Fr2NaLiSe2 (P-4m2)

Fr2NaLiSe2 was built from FrNaTe (P4/nmm; itself a constructed crystal) by replacing 50% of the Na by Li in an ordered pattern, then replacing Te by Se.

Method
The geometry is from PBEsol (VASP, 520 eV cutoff) under symmetry constraints. Values from the hybrid HSE06 (VASP) and the machine-learned potential PET-MAD-S 1.6 follow a separate relaxation.

Computing times, on virtual CPUs of a shared Intel Xeon server
Method | k-points | One run
PBEsol (VASP) | 5×5×3 | 74 s on 1 CPU
MVS (VASP) | 5×5×3 | 85 s on 1 CPU
r2SCAN (VASP) | 5×5×3 | 2.2 min on 1 CPU
SOGGA11-X (VASP) | 3×3×2 | 2 min on 2 CPUs
HSE06 (VASP) | 4×4×2 | 1.8 min on 12 CPUs
PET-MAD-S 1.6 | n/a | under 1 s on 1 CPU
One run is the wall time to compute the 6-atom cell from scratch, at fixed geometry with those k-points, plus any analysis of its bands, orbitals and charges, which differs between methods. Semilocal runs correct the energies, forces and stresses of HSE06 (VASP) for a coarse k-mesh, and a single run's time leaves them out.

The HSE06 k-mesh is coarse, which can put its gap about 0.05 eV off.

Properties
Property | Method and value
Band gap (eV) | PBEsol gives 1.81, HSE06 gives 2.68
Formation energy (eV/atom) | PBEsol gives −1.084, HSE06 gives −1.177, PET-MAD-S 1.6 gives −1.253
Volume per atom (Å³) | PBEsol gives 31.56, HSE06 gives 32.82, PET-MAD-S 1.6 gives 32.70
Mean static permittivity | PBEsol gives 11.1
Bulk modulus (GPa) | PBEsol gives 20, PET-MAD-S 1.6 gives 19
Harmonic-mean electron mass (m_e) | PBEsol gives 0.193, HSE06 gives 0.218

In PBEsol the gap is indirect; the valence edge is mainly Se p; the conduction edge is mainly Fr s and Se s. SOGGA11-X typically makes a semiconductor's gap 1.6 eV too wide. The hybrid SOGGA11-X in the program VASP disagrees on the band gap, giving 4.35 eV.

Stability
At 0 K, PBEsol finds no imaginary vibration at the zone centre.

Structure
{"space_group": "P-4m2 (No. 115)", "abc_angstrom": [4.841, 4.841, 8.079], "angles": [90, 90, 90], "sites": [["Li", "1a", 0, 0, 0], ["Na", "1b", 0.5, 0.5, 0], ["Se", "2g", 0.5, 0, 0.181], ["Fr", "2g", 0, 0.5, 0.3453]]}